Relaxed structures: Fm-3m Na2S(110) on F-43m BN(110)

1 cell of Na2S(110) on 3 of BN(110), with [1-10] along [1-1-2]; the film is strained by −3.4% and −3.4% in the plane and +2.2% along its normal. The learned potential PET-MAD placed the film on the substrate, for up to three pairs of terminations. DFT then relaxed up to 6 Å on each side of the interface, with the rest of the substrate held and the rest of the film rigid, and the same atoms of each slab alone.

The interface (33 B, 33 N, 16 Na and 8 S atoms), relaxed in r2SCAN+rVV10:
90
Lattice="2.5531 3.6106 0 -5.1061 3.6106 0 0 0 44.8" pbc="T T F"
N -3.83 2.765 6.882
N -1.277 2.765 6.882
N 1.276 2.765 6.882
B -2.554 3.421 7.101
B 0 3.421 7.101
B -2.554 7.031 7.101
N 0 0.923 8.122
B -1.277 1.801 8.104
N -2.553 4.534 8.122
N 0 4.534 8.122
B -3.83 5.412 8.104
B -1.277 5.412 8.104
N -1.277 2.706 9.429
N 1.276 2.706 9.429
B -2.553 3.607 9.446
B 0 3.607 9.446
N -1.277 6.317 9.429
B -2.553 7.217 9.446
N 0 0.903 10.698
B -1.276 1.805 10.698
B 1.277 1.805 10.698
N -2.553 4.513 10.698
N 0 4.513 10.698
B -1.276 5.416 10.698
B 0 0 11.974
N -3.83 2.708 11.974
N -1.276 2.708 11.974
N 1.276 2.708 11.974
B -2.553 3.611 11.974
B 0 3.611 11.974
N 0 0.903 13.251
B -1.276 1.805 13.251
B 1.277 1.805 13.251
N -2.553 4.513 13.251
N 0 4.513 13.251
B -1.276 5.416 13.251
B 0 0 14.527
N -3.83 2.708 14.527
N -1.276 2.708 14.527
N 1.276 2.708 14.527
B -2.553 3.611 14.527
B 0 3.611 14.527
N 0 0.903 15.804
B -1.276 1.805 15.804
B 1.277 1.805 15.804
N -2.553 4.513 15.804
N 0 4.513 15.804
B -1.276 5.416 15.804
B -2.547 3.598 17.047
N -1.276 2.704 17.073
N 1.274 2.703 17.076
B -0.001 3.608 17.099
N -1.274 6.313 17.074
B -2.557 7.21 17.057
N -0.009 0.916 18.379
B -1.288 1.803 18.403
B 1.271 1.801 18.39
N -2.546 4.532 18.356
N 0.004 4.522 18.409
B -1.259 5.391 18.392
B -2.542 3.422 19.339
B -2.564 7.006 19.37
N 1.296 2.708 19.628
N -3.826 2.788 19.621
N -1.296 2.751 19.616
B 0.001 3.53 19.686
Na 0.065 1.521 21.551
S 0.01 4.179 21.709
Na -2.525 3.163 21.824
Na 1.253 3.273 23.972
S -3.85 4.164 23.996
Na -1.293 5.049 24.022
Na 0.01 1.437 26.332
Na -2.593 3.276 26.332
S -0.015 4.161 26.331
Na 1.237 3.276 28.672
S -3.845 4.161 28.672
Na -1.267 5.047 28.673
Na 0.01 1.437 31.013
Na -2.593 3.276 31.013
S -0.015 4.161 31.012
Na 1.237 3.276 33.353
S -3.845 4.161 33.353
Na -1.267 5.047 33.354
Na 0.019 1.43 35.669
Na -2.601 3.282 35.669
S -0.014 4.162 35.734
Na 1.329 3.213 37.98
S -3.841 4.164 37.964
Na -1.352 5.112 37.984

The strained slab of Fm-3m Na2S(110) alone (16 Na and 8 S atoms), relaxed in r2SCAN+rVV10:
24
Lattice="2.5531 3.6106 0 -5.1061 3.6106 0 0 0 30.24" pbc="T T F"
Na -0.085 1.515 6.978
Na -2.511 3.227 6.983
S -0.022 4.177 7
S -3.854 4.174 9.229
Na 1.219 3.293 9.294
Na -1.27 5.056 9.293
Na 0 1.45 11.61
Na -2.603 3.288 11.61
S -0.025 4.174 11.609
S -3.855 4.174 13.95
Na 1.227 3.288 13.95
Na -1.277 5.06 13.951
Na 0 1.45 16.291
Na -2.603 3.288 16.291
S -0.025 4.174 16.29
Na 1.227 3.288 18.631
S -3.855 4.174 18.631
Na -1.277 5.06 18.632
Na 0.009 1.443 20.946
Na -2.611 3.295 20.947
S -0.024 4.174 21.012
S -3.851 4.176 23.242
Na 1.319 3.226 23.258
Na -1.362 5.124 23.263
